Relaxed structures from a DFT study of Hf on Si's site at the intrinsic stacking fault on (111) in Si (Fd-3m)

They can include metastable forms, forms that only their symmetry keeps from distorting, and reference structures, such as a clean host or a free molecule. Many lattices were held, and may come from another functional. Learned potentials proposed many of the starting structures, and made any amorphous part.

A periodic cell with the fault and a point defect at one site (1 Hf and 191 Si atoms), relaxed in r2SCAN:
192
Lattice="11.54 -6.6626 0 0 13.3252 0 0 0 25.1684" pbc="T T T"
Si 5.76 -3.326 2.313
Si 9.617 -3.332 2.324
Si 0.002 -0.001 2.332
Si 3.85 -0.001 2.324
Si 7.695 -0.001 2.329
Si 1.926 3.33 2.324
Si 5.784 3.337 2.313
Si 9.619 3.329 2.324
Si 0.002 6.648 2.313
Si 3.848 6.661 2.329
Si 7.694 6.662 2.324
Si 1.925 9.991 2.324
Si 7.681 -4.435 3.085
Si 1.927 -1.113 3.112
Si 5.771 -1.111 3.112
Si 9.618 -1.114 3.112
Si 0.002 2.222 3.112
Si 3.863 2.228 3.084
Si 7.697 2.22 3.112
Si 1.926 5.549 3.112
Si 5.773 5.552 3.112
Si 9.617 5.55 3.112
Si 0.002 8.866 3.084
Si 3.847 8.883 3.112
Si 7.675 -4.432 5.429
Si 3.869 2.231 5.429
Si 0.002 8.858 5.429
Si 1.931 -1.115 5.467
Si 5.773 -1.111 5.468
Si 9.618 -1.112 5.468
Si 0.002 2.225 5.467
Si 7.696 2.219 5.468
Si 9.614 5.548 5.467
Si 1.926 5.55 5.468
Si 5.772 5.552 5.468
Si 3.848 8.881 5.468
Si 9.591 -5.538 6.203
Si 1.954 1.125 6.202
Si 0.003 11.071 6.202
Si 3.852 -2.224 6.256
Si 7.695 -2.222 6.252
Si 5.773 1.11 6.252
Si 9.619 1.108 6.251
Si 0.002 4.443 6.256
Si 3.85 4.44 6.251
Si 7.693 4.439 6.256
Si 1.925 7.77 6.251
Si 5.772 7.773 6.252
Si 9.441 -5.451 8.531
Si 2.106 1.213 8.53
Si 0.003 10.895 8.53
Si 3.851 -2.224 8.61
Si 7.677 -2.2 8.609
Si 5.801 1.114 8.609
Si 9.61 1.081 8.609
Si 0.002 4.442 8.61
Si 7.694 4.439 8.61
Si 3.868 4.462 8.609
Si 1.936 7.743 8.609
Si 5.744 7.777 8.609
Si 5.772 -3.332 9.402
Si 9.594 -3.289 9.404
Hf 0.003 -0.002 9.419
Si 3.9 -0.002 9.404
Si 7.696 -0.002 9.403
Si 5.773 3.33 9.402
Si 9.594 3.287 9.404
Si 1.951 3.373 9.404
Si 0.003 6.66 9.402
Si 3.85 6.661 9.402
Si 7.646 6.66 9.404
Si 1.952 9.949 9.404
Si 5.773 -3.333 11.775
Si 9.615 -3.331 11.778
Si 3.853 0.001 11.778
Si 7.696 -0.002 11.773
Si 1.93 3.331 11.778
Si 5.772 3.33 11.775
Si 9.62 3.325 11.778
Si 0.003 6.662 11.775
Si 3.849 6.661 11.773
Si 7.693 6.664 11.778
Si 1.926 9.988 11.778
Si 0.003 -0.002 11.986
Si 9.588 -5.536 12.613
Si 3.85 -2.223 12.567
Si 7.694 -2.22 12.57
Si 1.957 1.127 12.613
Si 5.775 1.109 12.57
Si 9.618 1.106 12.57
Si 0.003 4.441 12.567
Si 3.851 4.442 12.57
Si 7.695 4.44 12.567
Si 1.927 7.769 12.57
Si 5.77 7.772 12.57
Si 0.003 11.067 12.613
Si 3.847 -2.221 14.941
Si 7.694 -2.22 14.943
Si 5.776 1.11 14.942
Si 9.619 1.106 14.942
Si 0.003 4.438 14.942
Si 3.852 4.442 14.942
Si 7.698 4.442 14.942
Si 1.926 7.768 14.942
Si 5.77 7.773 14.942
Si 9.601 -5.543 14.977
Si 1.945 1.12 14.977
Si 0.003 11.081 14.977
Si 5.771 -3.332 15.729
Si 9.617 -3.322 15.744
Si 0.003 -0.001 15.726
Si 3.861 -0.004 15.744
Si 7.696 -0.001 15.731
Si 1.929 3.341 15.744
Si 5.775 3.331 15.729
Si 9.612 3.322 15.744
Si 0.003 6.659 15.729
Si 3.85 6.661 15.731
Si 7.686 6.658 15.744
Si 1.934 9.985 15.744
Si 5.773 -3.333 18.083
Si 9.619 -3.327 18.093
Si 0.002 -0.001 18.078
Si 3.854 -0.005 18.093
Si 7.696 -0.001 18.084
Si 1.925 3.336 18.093
Si 5.772 3.33 18.083
Si 9.614 3.327 18.093
Si 0.002 6.662 18.083
Si 3.849 6.661 18.084
Si 7.691 6.658 18.093
Si 1.931 9.99 18.093
Si 7.696 -4.443 18.868
Si 1.925 -1.111 18.866
Si 5.776 -1.114 18.872
Si 9.619 -1.107 18.872
Si 0.002 2.219 18.866
Si 3.849 2.22 18.868
Si 7.692 2.218 18.872
Si 5.768 5.549 18.872
Si 1.926 5.556 18.872
Si 9.62 5.552 18.866
Si 0.003 8.882 18.868
Si 3.853 8.88 18.872
Si 7.695 -4.443 21.222
Si 1.923 -1.11 21.219
Si 5.774 -1.112 21.223
Si 9.618 -1.109 21.224
Si 0.002 2.218 21.219
Si 3.849 2.22 21.222
Si 7.693 2.219 21.223
Si 1.925 5.554 21.223
Si 5.77 5.55 21.223
Si 9.62 5.552 21.219
Si 0.002 8.882 21.222
Si 3.851 8.881 21.223
Si 9.619 -5.553 22.005
Si 3.847 -2.221 21.999
Si 7.697 -2.222 22.006
Si 1.925 1.109 22.004
Si 5.771 1.108 22.006
Si 9.618 1.111 22.006
Si 0.002 4.439 21.999
Si 3.847 4.44 22.006
Si 7.697 4.442 21.999
Si 1.926 7.773 22.006
Si 5.773 7.771 22.006
Si 0.002 11.104 22.005
Si 3.845 -2.22 24.35
Si 0.002 4.437 24.35
Si 7.699 4.443 24.35
Si 9.619 -5.553 24.359
Si 7.695 -2.222 24.359
Si 1.925 1.109 24.359
Si 5.772 1.109 24.359
Si 9.618 1.109 24.359
Si 3.848 4.441 24.359
Si 1.925 7.772 24.359
Si 5.771 7.772 24.359
Si 0.002 11.104 24.359
Si 5.766 -3.329 25.132
Si 9.619 -3.332 25.14
Si 0.002 -0.001 25.145
Si 3.848 -0.002 25.14
Si 7.695 -0.001 25.143
Si 1.924 3.331 25.14
Si 5.778 3.334 25.131
Si 9.618 3.331 25.14
Si 0.002 6.655 25.132
Si 3.849 6.662 25.143
Si 7.695 6.661 25.14
Si 1.926 9.994 25.139

A periodic cell with the fault and a point defect at one site (1 Hf and 191 Si atoms), relaxed in r2SCAN:
192
Lattice="11.54 -6.6626 0 0 13.3252 0 0 0 25.1684" pbc="T T T"
Si 5.768 -3.329 2.328
Si 7.689 -0.001 2.328
Si 9.617 3.334 2.328
Si 0.001 6.66 2.328
Si 3.844 6.66 2.328
Si 7.696 6.662 2.328
Si 9.638 -3.345 2.361
Si 0.01 0.006 2.357
Si 3.835 0.006 2.357
Si 1.922 3.319 2.357
Si 5.747 3.318 2.361
Si 1.922 10.019 2.361
Si 7.692 -4.44 3.107
Si 5.766 -1.109 3.117
Si 9.614 -1.111 3.107
Si 7.693 2.223 3.107
Si 1.923 5.548 3.117
Si 5.771 5.552 3.107
Si 9.619 5.554 3.117
Si 0.001 8.881 3.107
Si 3.845 8.881 3.107
Si 1.923 -1.086 3.194
Si 0.02 2.209 3.194
Si 3.825 2.208 3.194
Si 7.691 -4.44 5.458
Si 5.769 -1.11 5.473
Si 9.614 -1.109 5.458
Si 7.695 2.222 5.458
Si 1.923 5.551 5.473
Si 5.772 5.553 5.458
Si 9.617 5.552 5.473
Si 0 8.881 5.458
Si 3.846 8.881 5.458
Si 1.923 -1.02 5.577
Si 0.078 2.176 5.577
Si 3.767 2.175 5.577
Si 9.616 -5.543 6.236
Si 7.694 -2.221 6.245
Si 11.532 -2.225 6.237
Si 5.77 1.119 6.237
Si 9.616 1.11 6.244
Si 3.854 4.438 6.237
Si 7.692 4.441 6.245
Si 1.923 7.774 6.245
Si 5.77 7.773 6.244
Si 0.007 11.1 6.236
Si 3.839 11.1 6.237
Si 1.923 1.11 6.695
Si 7.694 -2.221 8.599
Si 11.47 -2.132 8.579
Si 5.882 1.128 8.579
Si 9.617 1.111 8.595
Si 11.499 4.337 8.579
Si 7.694 4.442 8.599
Si 3.918 4.53 8.579
Si 1.923 7.774 8.599
Si 5.77 7.773 8.595
Si 9.505 7.791 8.579
Si 3.888 10.999 8.579
Si 4.109 -0.15 9.33
Si 1.924 3.633 9.329
Si 11.278 6.512 9.329
Si 9.611 -3.327 9.394
Si 7.746 -0.013 9.398
Si 11.525 0.053 9.398
Si 5.777 3.335 9.394
Si 9.579 3.293 9.398
Si 3.861 6.715 9.398
Si 7.641 6.65 9.398
Si 1.924 9.988 9.394
Si 5.808 9.955 9.398
Hf 1.923 1.11 9.606
Si 3.908 -0.034 11.694
Si 1.924 3.401 11.694
Si 11.481 6.629 11.694
Si 9.607 -3.325 11.76
Si 7.7 0.002 11.765
Si 11.537 0.005 11.765
Si 5.781 3.338 11.76
Si 9.616 3.327 11.765
Si 3.852 6.668 11.765
Si 7.689 6.665 11.765
Si 1.924 9.983 11.761
Si 5.773 9.989 11.765
Si 1.924 1.111 12.455
Si 9.613 -5.541 12.551
Si 7.688 -2.216 12.563
Si 11.53 -2.222 12.551
Si 5.775 1.121 12.551
Si 9.618 1.111 12.569
Si 3.859 4.441 12.551
Si 7.7 4.446 12.563
Si 1.924 7.766 12.563
Si 5.771 7.774 12.569
Si 0.007 11.096 12.551
Si 3.841 11.096 12.551
Si 9.614 -5.549 14.923
Si 7.694 -2.22 14.934
Si 11.537 -2.218 14.923
Si 1.925 1.111 14.873
Si 5.775 1.114 14.923
Si 9.618 1.111 14.938
Si 3.852 4.444 14.923
Si 7.695 4.443 14.934
Si 1.925 7.773 14.934
Si 5.771 7.774 14.938
Si 0.002 11.101 14.923
Si 3.848 11.1 14.923
Si 5.772 -3.33 15.724
Si 9.618 -3.33 15.721
Si 0.002 0.001 15.694
Si 3.847 0.001 15.694
Si 7.694 0.001 15.724
Si 1.925 3.331 15.694
Si 5.771 3.332 15.721
Si 9.618 3.333 15.724
Si 0.002 6.663 15.724
Si 3.848 6.663 15.724
Si 7.695 6.663 15.724
Si 1.925 9.995 15.721
Si 5.77 -3.33 18.078
Si 9.617 -3.331 18.076
Si 0.007 0.004 18.059
Si 3.841 0.004 18.059
Si 7.693 0.001 18.078
Si 1.924 3.324 18.059
Si 5.771 3.332 18.076
Si 9.619 3.333 18.078
Si 0.001 6.661 18.078
Si 3.847 6.661 18.078
Si 7.696 6.664 18.078
Si 1.924 9.994 18.076
Si 7.695 -4.441 18.864
Si 1.924 -1.108 18.856
Si 5.766 -1.107 18.858
Si 9.617 -1.111 18.864
Si 0.002 2.22 18.856
Si 3.846 2.22 18.856
Si 7.694 2.222 18.864
Si 1.924 5.547 18.858
Si 5.772 5.552 18.864
Si 9.623 5.556 18.858
Si 0.002 8.884 18.864
Si 3.847 8.884 18.864
Si 7.695 -4.442 21.221
Si 1.923 -1.108 21.215
Si 5.768 -1.109 21.219
Si 9.618 -1.112 21.221
Si 0.003 2.219 21.215
Si 3.844 2.219 21.215
Si 7.692 2.22 21.221
Si 1.923 5.55 21.219
Si 5.769 5.551 21.221
Si 9.619 5.553 21.219
Si 0.001 8.885 21.221
Si 3.846 8.885 21.221
Si 9.621 -5.552 22.007
Si 3.845 -2.218 22.007
Si 7.695 -2.222 22.008
Si 1.924 1.11 22.007
Si 5.767 1.111 22.007
Si 9.617 1.11 22.004
Si 0.002 4.438 22.007
Si 3.846 4.438 22.007
Si 7.692 4.441 22.008
Si 1.924 7.775 22.008
Si 5.77 7.773 22.004
Si 0.003 11.107 22.007
Si 9.622 -5.554 24.366
Si 3.844 -2.215 24.366
Si 7.7 -2.225 24.368
Si 1.923 1.11 24.365
Si 5.763 1.109 24.366
Si 9.616 1.11 24.36
Si 0.003 4.436 24.366
Si 3.842 4.436 24.366
Si 7.686 4.437 24.368
Si 1.923 7.781 24.368
Si 5.769 7.773 24.36
Si 0.002 11.11 24.366
Si 5.769 -3.33 25.142
Si 7.691 -0.001 25.142
Si 9.617 3.333 25.142
Si 0.001 6.661 25.142
Si 3.845 6.661 25.142
Si 7.695 6.662 25.142
Si 9.626 -3.337 25.165
Si 0.004 0.002 25.163
Si 3.841 0.002 25.163
Si 1.923 3.326 25.163
Si 5.759 3.325 25.165
Si 1.923 10.005 25.165

A periodic cell with the fault and a point defect at one site (1 Hf and 191 Si atoms), relaxed in r2SCAN:
192
Lattice="11.54 -6.6626 0 0 13.3252 0 0 0 25.1684" pbc="T T T"
Si 9.57 -3.327 2.292
Si 3.829 -0.017 2.327
Si 7.673 -0.007 2.331
Si 11.52 -0.012 2.331
Si 1.899 3.325 2.327
Si 5.749 3.319 2.328
Si 9.595 3.319 2.338
Si 3.83 6.649 2.331
Si 7.672 6.65 2.338
Si 11.518 6.65 2.326
Si 1.904 9.952 2.292
Si 5.749 9.983 2.331
Si 11.486 -4.431 3.056
Si 5.753 -1.121 3.117
Si 9.594 -1.119 3.112
Si 3.824 2.208 3.107
Si 7.667 2.21 3.124
Si 11.521 2.207 3.114
Si 1.906 5.543 3.117
Si 5.747 5.535 3.124
Si 9.597 5.541 3.12
Si 3.828 8.868 3.112
Si 7.671 8.874 3.114
Si 1.906 12.163 3.056
Si 11.446 -4.412 5.389
Si 1.902 12.119 5.389
Si 5.755 -1.126 5.474
Si 9.593 -1.117 5.47
Si 3.787 2.187 5.466
Si 7.655 2.213 5.483
Si 11.514 2.206 5.471
Si 1.902 5.547 5.474
Si 5.744 5.524 5.483
Si 9.603 5.544 5.475
Si 3.829 8.866 5.47
Si 7.668 8.868 5.471
Si 1.771 1.022 6.001
Si 7.678 -2.235 6.262
Si 11.521 -2.219 6.253
Si 5.726 1.089 6.277
Si 9.588 1.105 6.258
Si 3.806 4.415 6.277
Si 7.678 4.433 6.265
Si 11.522 4.422 6.261
Si 1.904 7.767 6.262
Si 5.751 7.751 6.258
Si 9.591 7.768 6.261
Si 3.838 11.087 6.253
Hf 2.533 1.463 8.377
Si 9.717 -5.56 8.614
Si 7.696 -2.214 8.617
Si 11.467 -2.138 8.607
Si 5.767 1.078 8.647
Si 9.621 1.176 8.611
Si 7.688 4.439 8.618
Si 3.817 4.456 8.647
Si 5.828 7.744 8.611
Si 1.93 7.772 8.617
Si 3.882 11 8.607
Si 0.043 11.195 8.614
Si 0.257 0.149 9.295
Si 9.611 -3.334 9.403
Si 7.726 0.016 9.409
Si 11.516 0.057 9.402
Si 5.751 3.32 9.423
Si 9.644 3.394 9.393
Si 3.877 6.683 9.409
Si 7.761 6.656 9.393
Si 5.807 9.944 9.402
Si 1.919 9.991 9.403
Si 4.005 -0.224 9.576
Si 1.809 3.581 9.576
Si 0.051 0.03 11.688
Si 5.786 -3.327 11.776
Si 9.63 -3.326 11.777
Si 7.718 0.011 11.782
Si 5.776 3.335 11.796
Si 9.637 3.354 11.766
Si 0.012 6.674 11.776
Si 3.868 6.678 11.782
Si 7.723 6.669 11.766
Si 1.935 10.002 11.777
Si 3.896 -0.014 11.885
Si 1.936 3.381 11.886
Si 9.661 -5.554 12.543
Si 0.02 11.144 12.543
Si 7.708 -2.214 12.569
Si 11.527 -2.196 12.609
Si 1.942 1.121 12.577
Si 5.812 1.121 12.61
Si 9.638 1.132 12.566
Si 3.877 4.472 12.61
Si 7.709 4.451 12.564
Si 1.936 7.782 12.569
Si 5.799 7.781 12.566
Si 3.862 11.081 12.609
Si 9.637 -5.549 14.922
Si 7.701 -2.214 14.943
Si 1.935 1.117 14.946
Si 9.629 1.123 14.939
Si 7.705 4.449 14.938
Si 1.933 7.777 14.943
Si 5.787 7.777 14.939
Si 0.013 11.121 14.922
Si 11.536 -2.207 14.971
Si 5.791 1.119 14.973
Si 3.865 4.455 14.973
Si 3.857 11.094 14.971
Si 5.786 -3.332 15.74
Si 9.618 -3.334 15.734
Si 0.012 0.007 15.731
Si 3.857 0.002 15.734
Si 7.713 0.005 15.739
Si 1.93 3.339 15.734
Si 5.787 3.341 15.748
Si 9.632 3.344 15.721
Si 0.007 6.677 15.739
Si 3.861 6.678 15.739
Si 7.712 6.67 15.722
Si 1.922 9.996 15.734
Si 5.777 -3.332 18.089
Si 9.616 -3.334 18.086
Si 0.002 0.001 18.083
Si 3.848 0.001 18.085
Si 7.702 0.001 18.089
Si 1.925 3.332 18.085
Si 5.776 3.335 18.095
Si 9.622 3.336 18.077
Si 0.003 6.669 18.089
Si 3.852 6.67 18.089
Si 7.7 6.665 18.077
Si 1.921 9.995 18.086
Si 7.696 -4.444 18.873
Si 1.924 -1.109 18.868
Si 5.773 -1.108 18.863
Si 9.622 -1.112 18.87
Si 0.001 2.221 18.868
Si 3.849 2.222 18.868
Si 7.701 2.223 18.868
Si 1.927 5.553 18.863
Si 5.776 5.558 18.868
Si 9.619 5.554 18.865
Si -0.001 8.887 18.873
Si 3.848 8.889 18.87
Si 11.534 -4.446 21.223
Si 5.762 -1.11 21.214
Si 9.613 -1.114 21.223
Si 3.842 2.218 21.222
Si 7.692 2.219 21.222
Si 11.534 2.218 21.225
Si 1.919 5.546 21.214
Si 9.611 5.549 21.219
Si 5.768 5.552 21.222
Si 3.842 8.882 21.223
Si 7.688 8.88 21.225
Si 1.917 12.212 21.223
Si 7.682 -2.221 21.996
Si 11.536 -2.225 22.004
Si 1.917 1.107 22.006
Si 5.766 1.108 22.002
Si 9.612 1.106 22.009
Si 3.843 4.44 22.002
Si 7.689 4.439 22.007
Si 11.532 4.438 22.006
Si 1.918 7.764 21.996
Si 5.764 7.771 22.009
Si 9.61 7.768 22.006
Si 3.841 11.103 22.004
Si 7.67 -2.221 24.345
Si 1.912 7.753 24.345
Si 11.527 -2.228 24.357
Si 1.91 1.103 24.361
Si 5.759 1.105 24.356
Si 9.605 1.103 24.363
Si 3.836 4.435 24.355
Si 7.681 4.435 24.362
Si 11.524 4.432 24.359
Si 5.757 7.767 24.363
Si 9.601 7.764 24.359
Si 3.834 11.097 24.357
Si 9.589 -3.331 25.117
Si 3.836 -0.006 25.141
Si 7.679 -0.006 25.144
Si 11.528 -0.01 25.144
Si 1.913 3.325 25.141
Si 5.757 3.324 25.141
Si 9.601 3.322 25.15
Si 3.835 6.653 25.144
Si 7.678 6.654 25.15
Si 11.525 6.654 25.142
Si 1.91 9.97 25.117
Si 5.756 9.988 25.144

A periodic cell with the fault and a point defect at one site (1 Hf and 191 Si atoms), relaxed in r2SCAN:
192
Lattice="11.54 -6.6626 0 0 13.3252 0 0 0 25.1684" pbc="T T T"
Si 11.537 -6.661 2.333
Si 5.766 -3.329 2.33
Si 9.603 -3.323 2.312
Si 3.845 0.001 2.333
Si 7.689 0.003 2.33
Si 11.537 0 2.33
Si 1.921 3.333 2.333
Si 5.779 3.34 2.312
Si 9.616 3.334 2.33
Si 3.844 6.663 2.33
Si 7.692 6.665 2.33
Si 1.921 9.983 2.312
Si 7.69 -4.438 3.111
Si 11.52 -4.43 3.095
Si 5.768 -1.109 3.118
Si 9.612 -1.109 3.111
Si 3.862 2.233 3.095
Si 7.692 2.225 3.111
Si 11.538 2.221 3.111
Si 1.921 5.554 3.117
Si 5.769 5.554 3.111
Si 9.614 5.554 3.117
Si 3.843 8.883 3.111
Si 1.921 12.197 3.095
Si 11.517 -4.428 5.443
Si 3.864 2.234 5.443
Si 1.921 12.193 5.443
Si 7.691 -4.44 5.467
Si 5.771 -1.111 5.474
Si 9.614 -1.109 5.467
Si 7.691 2.223 5.467
Si 11.538 2.222 5.467
Si 1.921 5.558 5.473
Si 5.768 5.554 5.467
Si 9.611 5.552 5.473
Si 3.844 8.884 5.467
Si 1.921 1.112 6.11
Si 9.614 1.112 6.25
Si 5.768 7.775 6.25
Si 3.848 -2.222 6.254
Si 7.695 -2.222 6.259
Si 11.538 -2.215 6.254
Si 5.772 1.11 6.254
Si 3.845 4.447 6.254
Si 7.688 4.441 6.259
Si 11.534 4.441 6.254
Si 1.921 7.779 6.258
Si 9.611 7.773 6.254
Si 7.692 -2.22 8.614
Si 11.503 -2.168 8.609
Si 5.83 1.117 8.609
Si 9.615 1.111 8.602
Si 7.69 4.442 8.614
Si 11.511 4.387 8.609
Si 3.88 4.494 8.609
Si 1.921 7.776 8.614
Si 5.768 7.774 8.602
Si 9.552 7.779 8.609
Si 3.872 11.048 8.609
Hf 1.922 1.11 8.717
Si 9.613 -3.328 9.412
Si 7.728 -0.004 9.402
Si 11.524 0.036 9.402
Si 5.771 3.334 9.413
Si 9.592 3.304 9.402
Si 3.858 6.698 9.402
Si 7.656 6.658 9.402
Si 1.922 9.993 9.413
Si 5.791 9.965 9.402
Si 4.061 -0.123 9.48
Si 1.921 3.579 9.479
Si 11.323 6.541 9.48
Si 9.616 -3.33 11.783
Si 3.877 -0.017 11.815
Si 7.698 0.001 11.775
Si 11.536 0.006 11.775
Si 5.768 3.332 11.784
Si 9.612 3.329 11.775
Si 1.922 3.369 11.814
Si 11.507 6.645 11.814
Si 3.847 6.669 11.775
Si 7.687 6.664 11.775
Si 1.922 9.996 11.784
Si 5.772 9.991 11.775
Si 1.922 1.111 12.539
Si 7.691 -2.219 12.571
Si 11.527 -2.209 12.589
Si 5.784 1.116 12.589
Si 9.615 1.112 12.573
Si 7.692 4.443 12.571
Si 11.535 4.427 12.589
Si 3.857 4.454 12.589
Si 1.921 7.774 12.571
Si 5.769 7.774 12.573
Si 9.6 7.779 12.589
Si 3.849 11.089 12.59
Si 7.69 -2.219 14.944
Si 1.922 1.111 14.923
Si 9.615 1.112 14.944
Si 7.694 4.444 14.944
Si 1.922 7.772 14.944
Si 5.768 7.774 14.944
Si 9.608 -5.548 14.956
Si 11.533 -2.215 14.956
Si 5.776 1.115 14.956
Si 3.852 4.447 14.956
Si 11.538 4.435 14.956
Si 3.846 11.097 14.956
Si 5.772 -3.333 15.737
Si 9.611 -3.327 15.74
Si 0 0.002 15.724
Si 3.845 0.002 15.725
Si 7.696 0 15.737
Si 11.538 0.005 15.737
Si 1.922 3.331 15.724
Si 5.774 3.335 15.74
Si 9.613 3.33 15.737
Si 3.846 6.667 15.737
Si 7.688 6.663 15.737
Si 1.922 9.99 15.74
Si 5.77 -3.331 18.088
Si 9.614 -3.329 18.09
Si 0.001 0.002 18.079
Si 3.843 0.003 18.079
Si 7.694 0 18.088
Si 11.538 0.003 18.088
Si 1.922 3.33 18.079
Si 5.77 3.333 18.091
Si 9.614 3.331 18.088
Si 3.846 6.666 18.088
Si 7.69 6.663 18.088
Si 1.922 9.993 18.091
Si 7.692 -4.442 18.872
Si 1.922 -1.108 18.867
Si 5.766 -1.108 18.864
Si 9.616 -1.109 18.872
Si -0.001 2.222 18.866
Si 3.844 2.222 18.867
Si 7.692 2.221 18.873
Si 11.538 2.222 18.873
Si 1.922 5.551 18.863
Si 5.768 5.554 18.873
Si 9.617 5.554 18.863
Si 3.847 8.885 18.873
Si 7.691 -4.441 21.225
Si 1.921 -1.108 21.222
Si 5.765 -1.108 21.217
Si 9.615 -1.108 21.225
Si -0.001 2.222 21.221
Si 3.844 2.222 21.222
Si 7.692 2.221 21.225
Si 11.538 2.222 21.225
Si 1.922 5.551 21.217
Si 5.768 5.554 21.225
Si 9.617 5.555 21.217
Si 3.846 8.885 21.225
Si 9.616 -5.551 22.005
Si 3.845 -2.218 22.005
Si 7.688 -2.217 22.001
Si 1.921 1.112 22.008
Si 5.767 1.111 22.006
Si 9.615 1.112 22.009
Si -0.001 4.443 22.005
Si 3.844 4.443 22.005
Si 7.695 4.445 22.001
Si 11.538 4.444 22.005
Si 1.922 7.771 22.001
Si 5.768 7.774 22.01
Si 9.615 -5.551 24.359
Si 3.844 -2.219 24.359
Si 7.686 -2.216 24.353
Si 11.538 -2.22 24.358
Si 1.921 1.112 24.363
Si 5.767 1.112 24.359
Si 9.614 1.112 24.363
Si 3.844 4.443 24.359
Si 7.696 4.446 24.353
Si 11.538 4.444 24.359
Si 1.921 7.769 24.353
Si 5.768 7.775 24.363
Si 11.537 -6.661 25.146
Si 5.767 -3.329 25.144
Si 9.608 -3.326 25.13
Si 3.845 0.002 25.147
Si 7.69 0.002 25.144
Si 11.538 0 25.144
Si 1.921 3.334 25.146
Si 5.774 3.337 25.131
Si 9.615 3.334 25.144
Si 3.844 6.663 25.144
Si 7.692 6.665 25.144
Si 1.921 9.989 25.131
